Relaxed structures: Hg0.5Zn0.1875Mg0.3125Se/Zn0.1875Mg0.8125Se on InP(001)

Each layer is strained to the substrate's lattice, and an alloy is one quasirandom cell.

Bulk Hg0.5Zn0.1875Mg0.3125Se, strained in its (001) plane (8 Hg, 5 Mg, 16 Se and 3 Zn atoms), relaxed in r2SCAN+rVV10:
32
Lattice="8.3226 0 0 0 8.3226 0 0 0 12.2793" pbc="T T T"
Mg 4.164 4.218 0.737
Hg 8.261 4.239 0.726
Hg 4.195 8.234 0.676
Hg 8.294 8.244 0.702
Se 2.115 4.18 2.233
Se 6.158 4.309 2.347
Se 2.088 8.322 2.287
Se 6.242 8.201 2.399
Hg 6.225 2.104 3.839
Hg 2.091 2.105 3.887
Hg 2.101 6.238 3.917
Zn 6.227 6.237 3.854
Se 8.183 6.167 5.326
Se 4.312 6.239 5.386
Se 8.309 2.144 5.498
Se 4.167 2.086 5.557
Mg 4.214 8.267 6.935
Mg 4.199 4.218 6.953
Mg 8.269 4.221 6.989
Hg 8.292 8.257 6.973
Se 2.083 4.314 8.398
Se 6.227 4.207 8.513
Se 2.162 8.195 8.478
Se 6.163 8.249 8.579
Hg 2.133 2.116 9.922
Zn 2.102 6.226 9.932
Zn 6.218 6.213 9.937
Mg 6.241 2.081 9.951
Se 8.322 6.237 11.24
Se 4.157 6.15 11.315
Se 8.285 2.085 11.451
Se 4.255 2.151 11.533

A superlattice of the two layers (14 Hg, 26 Mg, 48 Se and 8 Zn atoms), relaxed in r2SCAN:
96
Lattice="8.3226 0 0 0 8.3226 0 0 0 36.02" pbc="T T T"
Mg 4.178 4.166 0.784
Hg 8.269 4.179 0.822
Hg 4.192 8.282 0.769
Hg 8.291 8.306 0.808
Se 2.14 4.158 2.298
Se 2.088 0.018 2.379
Se 6.15 4.284 2.413
Se 6.233 8.217 2.483
Hg 6.219 2.107 3.94
Zn 6.22 6.229 3.909
Hg 2.099 2.116 3.985
Hg 2.102 6.228 3.967
Se 4.308 6.235 5.444
Se 8.182 6.163 5.375
Se 4.167 2.085 5.648
Se 8.311 2.144 5.578
Mg 4.202 4.224 7.012
Mg 8.285 4.228 7.038
Hg 8.28 8.247 7.034
Mg 4.194 8.258 6.992
Se 2.09 4.314 8.442
Se 6.236 4.208 8.549
Se 2.156 8.191 8.533
Se 6.146 8.253 8.63
Hg 2.138 2.118 9.968
Mg 6.235 2.092 9.99
Zn 2.105 6.219 9.98
Zn 6.215 6.209 9.976
Se 8.319 6.228 11.269
Se 4.16 6.129 11.359
Se 8.279 2.091 11.479
Se 4.261 2.165 11.579
Hg 8.268 4.238 13.04
Hg 4.194 8.23 12.968
Hg 8.292 8.242 12.991
Mg 4.179 4.219 13.078
Se 2.114 4.198 14.557
Se 2.085 8.307 14.565
Se 6.183 4.331 14.684
Se 6.244 8.188 14.683
Hg 6.252 2.089 16.107
Hg 2.061 2.089 16.155
Hg 2.072 6.259 16.241
Zn 6.266 6.268 16.195
Se 4.305 6.245 17.679
Se 8.196 6.308 17.716
Se 8.308 2.017 17.801
Se 4.165 2.093 17.771
Mg 4.184 4.191 19.183
Mg 8.304 4.183 19.155
Mg 4.175 8.306 19.165
Zn 8.292 8.305 19.168
Se 2.066 4.185 20.618
Se 2.005 8.297 20.562
Se 6.301 8.317 20.618
Se 6.261 4.17 20.67
Mg 2.042 2.071 22.054
Mg 6.275 2.073 22.105
Mg 2.039 6.252 22.103
Mg 6.28 6.252 22.125
Se 4.145 2.076 23.506
Se 4.153 6.247 23.527
Se 0.013 2.082 23.63
Se 0.005 6.242 23.656
Zn 0.008 0.01 24.995
Mg 4.159 0.006 24.979
Zn 0.007 4.151 25.003
Mg 4.158 4.156 24.985
Se 2.028 0.002 26.395
Se 6.299 0.003 26.387
Se 2.021 4.16 26.419
Se 6.304 4.16 26.41
Mg 2.035 2.067 27.884
Mg 6.287 2.067 27.881
Mg 2.034 6.257 27.883
Mg 6.288 6.257 27.879
Se 4.161 2.08 29.295
Se 4.16 6.243 29.298
Se 0 2.021 29.423
Se 0 6.3 29.428
Zn 0 0.002 30.845
Mg 4.154 0.003 30.774
Mg 0.003 4.157 30.837
Mg 4.156 4.159 30.775
Se 2.043 0.012 32.244
Se 6.272 0.005 32.225
Se 2.098 4.148 32.282
Se 6.223 4.154 32.264
Mg 6.228 2.072 33.736
Mg 2.088 6.249 33.726
Mg 6.233 6.249 33.712
Mg 2.091 2.073 33.774
Se 4.18 2.136 35.249
Se 8.301 2.081 35.201
Se 4.167 6.157 35.2
Se 8.314 6.244 35.16
